Relaxed crystal structures

LiNiF4 (Cmm2), relaxed in r2SCAN+U:
{"group": "Cmm2", "cell": {"a": 6.38, "b": 6.516, "c": 8.871}, "sites": [["Ni", "2a", 0, 0, 0], ["Ni", "2b", 0, 0.5, 0.4955], ["Ni", "2a", 0, 0, 0.6619], ["Li", "2b", 0, 0.5, 0.1706], ["Li", "2a", 0, 0, 0.3299], ["Li", "2b", 0, 0.5, 0.8376], ["F", "4d", 0.2789, 0, -0.0014], ["F", "4e", 0, 0.186, 0.1438], ["F", "4d", 0.3045, 0, 0.3381], ["F", "4e", 0, 0.2082, 0.4991], ["F", "4d", 0.3072, 0, 0.6656], ["F", "4e", 0, 0.187, 0.849]]}

NiF3 (P-1), relaxed in r2SCAN+U:
{"group": "P-1", "cell": {"a": 4.79, "b": 5.104, "c": 7.045, "alpha": 84.15, "beta": 88.97, "gamma": 89.54}, "sites": [["Ni", "1a", 0, 0, 0], ["Ni", "1e", 0.5, 0.5, 0], ["Ni", "1b", 0, 0, 0.5], ["Ni", "1h", 0.5, 0.5, 0.5], ["F", "2i", 0.1969, 0.3343, 0.9291], ["F", "2i", 0.6614, 0.1897, 0.071], ["F", "2i", 0.1294, -0.0022, 0.2604], ["F", "2i", 0.3538, 0.5042, 0.2352], ["F", "2i", 0.3296, 0.1904, 0.5663], ["F", "2i", 0.8181, 0.3234, 0.43]]}

CuNiF6 (P-1), relaxed in r2SCAN+U:
{"group": "P-1", "cell": {"a": 4.745, "b": 4.823, "c": 5.074, "alpha": 62.71, "beta": 116.36, "gamma": 119.61}, "sites": [["Cu", "1e", 0.5, 0.5, 0], ["Ni", "1b", 0, 0, 0.5], ["F", "2i", 0.1168, 0.6152, 0.7483], ["F", "2i", 0.2419, 0.1048, 0.2561], ["F", "2i", 0.3891, 0.2481, 0.7515]]}

LiZnNiF6 (Cmmm), relaxed in r2SCAN+U:
{"group": "Cmmm", "cell": {"a": 6.466, "b": 6.586, "c": 9.008}, "sites": [["Ni", "2a", 0, 0, 0], ["Ni", "2c", 0.5, 0, 0.5], ["Li", "4l", 0, 0.5, 0.1587], ["Zn", "4k", 0, 0, 0.3288], ["F", "4g", 0.2765, 0, 0], ["F", "8n", 0, 0.1949, 0.1607], ["F", "8o", 0.3122, 0, 0.3486], ["F", "4j", 0, 0.1986, 0.5]]}

LiMgNiF6 (Cmm2), relaxed in r2SCAN+U:
{"group": "Cmm2", "cell": {"a": 6.382, "b": 6.635, "c": 8.967}, "sites": [["Ni", "2a", 0, 0, 0], ["Ni", "2a", 0, 0, 0.6653], ["Mg", "2b", 0, 0.5, 0.4985], ["Mg", "2a", 0, 0, 0.3345], ["Li", "2b", 0, 0.5, 0.1708], ["Li", "2b", 0, 0.5, 0.8295], ["F", "4d", 0.2792, 0, -0.0003], ["F", "4e", 0, 0.1833, 0.1459], ["F", "4d", 0.3008, 0, 0.3292], ["F", "4e", 0, 0.199, 0.4978], ["F", "4d", 0.3032, 0, 0.6695], ["F", "4e", 0, 0.1839, 0.8542]]}

LiZnNiF6 (Cmm2), relaxed in r2SCAN+U:
{"group": "Cmm2", "cell": {"a": 6.388, "b": 6.687, "c": 9.099}, "sites": [["Ni", "2a", 0, 0, 0], ["Ni", "2a", 0, 0, 0.6709], ["Zn", "2b", 0, 0.5, 0.503], ["Zn", "2a", 0, 0, 0.3371], ["Li", "2b", 0, 0.5, 0.1678], ["Li", "2b", 0, 0.5, 0.8333], ["F", "4d", 0.2792, 0, 0.0002], ["F", "4e", 0, 0.1833, 0.1425], ["F", "4d", 0.3023, 0, 0.3275], ["F", "4e", 0, 0.1968, 0.5054], ["F", "4d", 0.3027, 0, 0.6762], ["F", "4e", 0, 0.1831, 0.8563]]}

LiZnNiF6 (P42nm), relaxed in r2SCAN+U:
{"group": "P4_2nm", "cell": {"a": 4.53, "c": 9.17}, "sites": [["Ni", "2a", 0, 0, 0], ["Li", "2a", 0, 0, 0.3278], ["Zn", "2a", 0, 0, 0.6697], ["F", "4c", 0.2808, 0.2808, 0.0012], ["F", "4c", 0.3027, 0.3027, 0.3422], ["F", "4c", 0.3042, 0.3042, 0.6585]]}

LiZnNiF6 (Pc), relaxed in r2SCAN+U:
{"group": "Pn", "cell": {"a": 4.595, "b": 4.6, "c": 8.995, "beta": 92.27}, "sites": [["Ni", "2a", 0, 0.2484, 0], ["Li", "2a", -0.0156, 0.253, 0.3343], ["Zn", "2a", 0.0122, 0.2462, 0.6628], ["F", "2a", 0.2894, 0.5391, 0.0022], ["F", "2a", 0.7101, 0.9597, 0.997], ["F", "2a", 0.1919, 0.0639, 0.1509], ["F", "2a", 0.81, 0.4313, 0.8481], ["F", "2a", 0.8101, 0.4472, 0.1624], ["F", "2a", 0.1915, 0.048, 0.838]]}
